Relaxed structures: Im-3m K(110) on P63/mmc MoSe2(0001)

4 cells of K(110) on 8 of MoSe2(0001), with [1-11] along [5-4-10]; the film is strained by +0.4% and −5.0% in the plane and +1.3% along its normal. The learned potential PET-MAD placed the film on the substrate, for up to three pairs of terminations. DFT then relaxed up to 6 Å on each side of the interface, with the rest of the substrate held and the rest of the film rigid, and the same atoms of each slab alone.

The interface (K16Mo32Se64), relaxed in r2SCAN+rVV10:
112
Lattice="-1.655 8.5995 0 -8.2749 -2.8665 0 0 0 50.4" pbc="T T F"
Se -6.615 -1.911 6.62
Se -8.27 0.955 6.62
Se -4.96 0.955 6.62
Se -1.65 0.955 6.62
Se -6.615 3.822 6.62
Se -3.305 3.822 6.62
Se -4.96 6.688 6.62
Se -1.65 6.688 6.62
Mo -8.272 -0.956 8.275
Mo -4.962 -0.956 8.275
Mo -6.617 1.91 8.275
Mo -3.307 1.91 8.275
Mo -8.272 4.777 8.275
Mo -4.962 4.777 8.275
Mo -1.652 4.777 8.275
Mo -3.307 7.643 8.275
Se -6.617 -1.912 9.924
Se -8.273 0.954 9.924
Se -4.963 0.954 9.924
Se -1.653 0.954 9.924
Se -6.617 3.821 9.924
Se -3.308 3.821 9.924
Se -4.963 6.687 9.924
Se -1.653 6.687 9.924
Se -8.275 -0.956 13.209
Se -4.965 -0.956 13.209
Se -6.62 1.911 13.209
Se -3.31 1.911 13.209
Se -8.275 4.777 13.209
Se -4.965 4.777 13.209
Se -1.655 4.778 13.209
Se -3.31 7.644 13.209
Mo -6.62 -1.911 14.868
Mo -8.275 0.956 14.868
Mo -4.965 0.956 14.868
Mo -1.655 0.956 14.868
Mo -6.62 3.822 14.868
Mo -3.31 3.822 14.868
Mo -4.965 6.689 14.868
Mo -1.655 6.689 14.868
Se -8.275 -0.956 16.527
Se -4.965 -0.956 16.527
Se -6.62 1.911 16.527
Se -3.31 1.911 16.527
Se -8.275 4.777 16.527
Se -4.965 4.777 16.527
Se -1.655 4.778 16.527
Se -3.31 7.644 16.527
Se -6.62 -1.911 19.772
Se -8.275 0.956 19.772
Se -4.965 0.956 19.772
Se -1.655 0.956 19.772
Se -6.62 3.822 19.772
Se -3.31 3.822 19.772
Se -4.965 6.689 19.772
Se -1.655 6.689 19.772
Mo -8.275 -0.956 21.431
Mo -4.965 -0.956 21.431
Mo -6.62 1.911 21.431
Mo -3.31 1.911 21.431
Mo -8.275 4.777 21.431
Mo -4.965 4.777 21.431
Mo -1.655 4.778 21.431
Mo -3.31 7.644 21.431
Se -6.62 -1.911 23.09
Se -8.275 0.956 23.09
Se -4.965 0.956 23.09
Se -1.655 0.956 23.09
Se -6.62 3.822 23.09
Se -3.31 3.822 23.09
Se -4.965 6.689 23.09
Se -1.655 6.689 23.09
Se -4.973 -0.939 26.335
Se -6.619 1.925 26.333
Se -3.305 1.941 26.334
Se -8.285 4.809 26.339
Se -4.97 4.802 26.337
Se -1.658 4.805 26.335
Se -3.31 7.668 26.34
Se -8.277 -0.939 26.352
Mo -6.616 -1.888 28.016
Mo -8.286 0.983 27.998
Mo -4.952 0.971 27.992
Mo -1.669 0.977 28.006
Mo -6.636 3.844 27.99
Mo -3.309 3.853 28
Mo -4.974 6.72 27.997
Mo -1.656 6.711 28.003
Se -6.598 1.919 29.639
Se -4.995 4.806 29.645
Se -8.297 -0.922 29.669
Se -4.952 -0.923 29.682
Se -3.321 1.954 29.669
Se -8.279 4.787 29.679
Se -1.654 4.806 29.679
Se -3.304 7.652 29.672
K -6.741 -1.812 32.359
K -2.927 0.275 32.435
K -7.883 2.625 32.427
K -3.575 4.525 32.469
K -0.881 2.584 36.048
K -5.398 2.793 36.14
K -1.752 6.907 36.115
K -4.556 -1.51 36.194
K -2.719 0.532 39.904
K -7.27 1.249 39.904
K -3.546 4.832 39.904
K -8.098 5.549 39.904
K -4.58 -1.261 43.696
K -0.856 2.322 43.696
K -5.407 3.039 43.696
K -1.683 6.622 43.696

The strained slab of Im-3m K(110) alone (K16), relaxed in r2SCAN+rVV10:
16
Lattice="-1.655 8.5995 0 -8.2749 -2.8665 0 0 0 25.6" pbc="T T F"
K -2.956 0.83 7.146
K -7.512 1.565 7.148
K -3.788 5.124 7.157
K -8.347 5.864 7.161
K -4.577 -1.214 10.916
K -0.847 2.356 10.908
K -5.397 3.078 10.933
K -1.677 6.65 10.923
K -2.697 0.542 14.663
K -7.248 1.258 14.663
K -3.524 4.842 14.663
K -8.075 5.558 14.663
K -4.557 -1.251 18.454
K -0.834 2.332 18.454
K -5.385 3.049 18.454
K -1.661 6.632 18.454
